Relaxed structures from a DFT study of one Zn atom on free-standing monolayer 1H-MoSe2 with two neighbouring empty Se columns

They can include metastable forms and reference structures, such as a clean host or a free molecule. Learned potentials proposed many of the starting structures, and made any amorphous part.

A slab (Mo27Se50Zn), relaxed in r2SCAN+rVV10:
78
Lattice="14.8664 8.5831 0 -14.8664 8.5831 0 0 0 17" pbc="T T F"
Se -9.07 10.028 6.723
Se 0.814 0.514 6.836
Se 0.783 4.067 6.838
Se -5.754 4.325 6.806
Se 4.145 4.321 6.75
Se 7.488 4.338 6.813
Se -2.421 4.363 6.756
Se 2.507 7.095 6.823
Se -10.924 7.226 6.759
Se -7.487 7.203 6.807
Se -4.116 7.207 6.781
Se -0.784 7.154 6.807
Se 5.862 7.193 6.806
Se 0.88 10.014 6.794
Se 4.173 10.018 6.794
Se -5.744 10.06 6.783
Se -2.419 10.052 6.787
Se 7.521 10.056 6.815
Se -4.031 12.929 6.811
Se 2.495 12.928 6.761
Se 5.783 12.904 6.792
Se -0.713 12.952 6.804
Se -2.228 15.812 6.844
Se 9.249 7.23 6.862
Se 10.933 10.076 6.867
Mo -7.437 5.274 8.442
Mo -2.448 8.141 8.447
Mo -9.185 8.194 8.436
Mo -5.777 8.155 8.433
Mo -7.415 10.972 8.439
Mo -4.075 11.003 8.447
Mo 2.522 10.984 8.446
Mo -10.53 11.073 8.441
Mo 0.946 13.937 8.449
Mo 4.119 13.879 8.446
Mo 0.114 2.335 8.509
Mo -2.365 2.631 8.519
Mo 2.506 5.147 8.465
Mo -0.812 5.249 8.483
Mo -4.117 5.317 8.451
Mo 5.804 5.284 8.453
Mo -12.679 7.651 8.462
Mo 0.865 8.107 8.454
Mo 4.178 8.108 8.454
Mo 7.524 8.151 8.472
Mo 10.937 8.173 8.52
Mo -0.756 10.986 8.45
Mo 5.819 10.99 8.454
Mo 9.164 11.018 8.48
Mo -5.69 13.865 8.467
Mo -2.366 13.877 8.478
Mo -0.406 16.247 8.532
Se 0.798 4.121 10.126
Se 7.477 4.318 10.092
Se -5.774 4.361 10.106
Se 2.509 7.104 10.091
Se -10.885 7.226 10.13
Se -7.486 7.211 10.061
Se -4.131 7.223 10.101
Se -0.788 7.185 10.114
Se 5.846 7.183 10.113
Se 9.201 7.199 10.116
Se -5.753 10.049 10.093
Se -2.423 10.049 10.106
Se 0.883 10.017 10.104
Se 4.166 10.023 10.107
Se 7.489 10.059 10.121
Se -4.049 12.894 10.114
Se -0.693 12.923 10.112
Se 2.499 12.927 10.127
Se 5.783 12.914 10.099
Zn -1.486 0.899 10.176
Se 4.153 4.307 10.152
Se -2.47 4.432 10.192
Se -13.867 9.142 10.227
Se -9.069 10.022 10.151
Se 10.845 10.096 10.211
Se -2.292 15.705 10.277

A slab (Mo27Se50Zn), relaxed in r2SCAN+rVV10:
78
Lattice="14.8664 8.5831 0 -14.8664 8.5831 0 0 0 17" pbc="T T F"
Se -2.413 4.353 6.723
Se 4.206 4.379 6.663
Se -4.101 7.19 6.745
Se 5.876 7.234 6.734
Se -9.008 10.031 6.667
Se -5.695 10.041 6.721
Se -2.391 10.029 6.747
Se -7.336 12.929 6.736
Se -4.008 12.912 6.74
Se -0.695 12.922 6.733
Se -2.236 15.785 6.734
Se 0.76 0.545 6.781
Se 0.805 4.04 6.834
Se -5.755 4.337 6.761
Se -0.766 7.141 6.762
Se 2.523 7.092 6.782
Se -7.487 7.208 6.776
Se 9.236 7.228 6.755
Se -10.998 7.282 6.791
Se 0.897 10.001 6.762
Se 4.175 10.038 6.752
Se 7.517 10.082 6.751
Se 10.949 10.077 6.773
Se 2.468 12.944 6.758
Se 5.754 12.942 6.775
Mo 4.387 2.558 8.334
Mo -2.278 2.576 8.434
Mo 2.562 5.136 8.408
Mo -0.785 5.249 8.436
Mo -7.436 5.284 8.41
Mo -4.114 5.303 8.413
Mo 5.851 5.32 8.366
Mo -2.428 8.123 8.41
Mo 0.876 8.093 8.417
Mo 4.195 8.122 8.404
Mo -9.19 8.209 8.396
Mo -5.759 8.156 8.394
Mo 7.54 8.167 8.395
Mo 10.937 8.155 8.402
Mo -7.355 10.978 8.36
Mo -4.048 10.994 8.391
Mo -0.74 10.982 8.412
Mo 2.525 10.984 8.418
Mo 5.82 11.004 8.411
Mo 9.179 11.015 8.409
Mo -5.664 13.878 8.38
Mo -2.328 13.852 8.404
Mo 0.859 13.916 8.428
Mo 4.071 13.91 8.433
Mo -0.449 16.262 8.441
Mo 0.027 2.292 8.503
Mo -12.786 7.732 8.5
Zn 2.511 1.712 9.673
Se 2.537 7.093 10.04
Se -7.481 7.225 10.023
Se 5.881 7.201 10.047
Se 9.224 7.212 10.028
Se -5.723 10.056 10.046
Se -7.347 12.919 10.007
Se -4.03 12.908 10.041
Se 0.814 4.123 10.103
Se -5.759 4.337 10.061
Se 4.238 4.339 10.072
Se -2.435 4.364 10.131
Se -4.115 7.203 10.066
Se -0.775 7.166 10.079
Se -10.91 7.256 10.117
Se -2.41 10.037 10.062
Se 0.892 10.001 10.07
Se 4.183 10.026 10.071
Se -9.037 10.08 10.057
Se 7.518 10.065 10.058
Se 10.933 10.063 10.061
Se -0.715 12.917 10.097
Se 2.468 12.933 10.094
Se 5.772 12.928 10.059
Se -2.289 15.759 10.088
Se 0.537 0.441 10.337

A slab (Mo27Se50Zn), relaxed in r2SCAN+rVV10:
78
Lattice="14.8664 8.5831 0 -14.8664 8.5831 0 0 0 17" pbc="T T F"
Se 2.234 1.335 6.773
Se 4.094 4.241 6.841
Se -5.785 4.292 6.837
Se -2.482 4.335 6.779
Se 0.767 4.271 6.757
Se -10.866 7.14 6.761
Se 2.485 7.137 6.832
Se -7.479 7.165 6.825
Se -4.157 7.187 6.833
Se -0.836 7.195 6.821
Se -9.171 10.026 6.833
Se -2.476 10.049 6.849
Se 0.839 10.02 6.847
Se 4.133 10.018 6.847
Se 7.485 10.011 6.845
Se 10.91 10.041 6.838
Se 2.397 12.933 6.828
Se 5.747 12.878 6.836
Zn -0.976 0.853 6.932
Se 7.454 4.316 6.862
Se 5.821 7.146 6.857
Se 9.244 7.199 6.888
Se -5.807 10.047 6.856
Se -4.063 12.924 6.875
Se -0.761 12.912 6.871
Se -2.087 15.785 6.861
Mo 3.964 2.3 8.449
Mo 0.494 2.391 8.363
Mo -2.299 2.514 8.443
Mo -0.844 5.255 8.446
Mo -12.653 7.932 8.374
Mo 2.43 5.199 8.461
Mo 5.765 5.224 8.5
Mo -7.459 5.254 8.479
Mo -4.13 5.271 8.479
Mo -9.18 8.111 8.452
Mo -5.822 8.122 8.492
Mo -2.494 8.132 8.492
Mo 0.833 8.104 8.489
Mo 4.14 8.095 8.496
Mo 7.506 8.114 8.502
Mo 10.982 8.155 8.515
Mo -7.488 10.977 8.5
Mo -4.125 10.995 8.512
Mo -0.804 10.967 8.517
Mo 2.473 10.987 8.501
Mo 5.799 10.966 8.492
Mo 9.161 10.966 8.488
Mo -5.723 13.856 8.52
Mo -2.381 13.865 8.549
Mo 4.051 13.855 8.467
Mo 0.804 13.961 8.525
Mo -0.313 16.252 8.695
Se 1.963 1.191 10.052
Se 0.731 4.175 10.092
Se 4.053 4.205 10.112
Se -5.778 4.299 10.128
Se 2.474 7.104 10.135
Se 5.812 7.145 10.145
Se -10.941 7.205 10.073
Se -7.513 7.171 10.126
Se -4.156 7.171 10.145
Se -0.831 7.153 10.129
Se 9.231 7.215 10.138
Se -9.218 9.996 10.116
Se -5.821 10.03 10.15
Se 4.141 10.015 10.148
Se 7.493 10.026 10.145
Se 10.953 10.076 10.124
Se 5.74 12.898 10.124
Se -2.44 4.305 10.15
Se 7.432 4.304 10.154
Se -2.478 10.025 10.168
Se 0.849 10 10.16
Se -4.082 12.899 10.173
Se -0.75 12.906 10.187
Se 2.428 12.949 10.166
Se -2.201 15.782 10.243

A slab (Mo27Se50Zn), relaxed in r2SCAN+rVV10:
78
Lattice="14.8664 8.5831 0 -14.8664 8.5831 0 0 0 17" pbc="T T F"
Se 0.962 0.653 6.786
Se -2.444 4.341 6.832
Se 7.464 4.326 6.842
Se -10.928 7.211 6.835
Se -4.149 7.195 6.838
Se 5.832 7.155 6.842
Se -2.459 10.043 6.827
Se 0.859 9.998 6.83
Se 4.152 10.006 6.833
Se 7.507 10.033 6.84
Se -5.792 10.054 6.836
Se -4.045 12.923 6.833
Se -0.727 12.917 6.821
Se 2.447 12.931 6.816
Se 5.759 12.895 6.844
Se -2.193 15.782 6.771
Se 0.736 4.155 6.862
Se 4.081 4.21 6.886
Se -5.771 4.315 6.857
Se 2.485 7.085 6.86
Se -7.51 7.194 6.857
Se -0.822 7.169 6.85
Se 9.247 7.226 6.859
Se -9.191 10.033 6.873
Se 10.956 10.092 6.883
Mo -0.307 16.256 8.352
Mo 2.446 5.165 8.526
Mo 5.787 5.243 8.491
Mo -7.457 5.266 8.496
Mo -4.135 5.305 8.509
Mo -0.838 5.279 8.532
Mo -12.66 7.801 8.509
Mo -9.199 8.144 8.511
Mo -5.814 8.148 8.49
Mo -2.483 8.146 8.495
Mo 0.841 8.102 8.498
Mo 4.155 8.091 8.49
Mo 7.517 8.125 8.489
Mo 10.979 8.163 8.491
Mo -7.456 10.99 8.488
Mo -4.104 11.009 8.485
Mo -0.783 10.973 8.484
Mo 2.493 10.975 8.485
Mo 5.807 10.967 8.487
Mo 9.158 10.985 8.506
Mo -5.7 13.871 8.48
Mo -2.346 13.871 8.479
Mo 0.856 13.931 8.485
Mo 4.072 13.856 8.493
Mo 4.055 2.345 8.579
Mo 0.29 2.403 8.556
Mo -2.327 2.584 8.576
Se 2.186 1.304 10.002
Zn -1.108 0.853 10.074
Se -5.788 4.318 10.148
Se 7.474 4.329 10.13
Se 2.492 7.116 10.146
Se -7.494 7.187 10.138
Se 5.836 7.158 10.137
Se 9.243 7.211 10.114
Se 0.859 10.012 10.143
Se 4.15 10.011 10.14
Se 7.487 10.026 10.145
Se -5.787 10.06 10.138
Se -2.458 10.056 10.147
Se -4.048 12.93 10.13
Se -0.723 12.909 10.146
Se 5.756 12.886 10.137
Se 0.754 4.234 10.208
Se 4.121 4.263 10.174
Se -2.486 4.401 10.229
Se -10.889 7.153 10.192
Se -4.158 7.215 10.154
Se -0.825 7.204 10.166
Se -9.131 10.038 10.174
Se 10.885 10.063 10.177
Se 2.446 12.919 10.162
Se -2.149 15.776 10.185
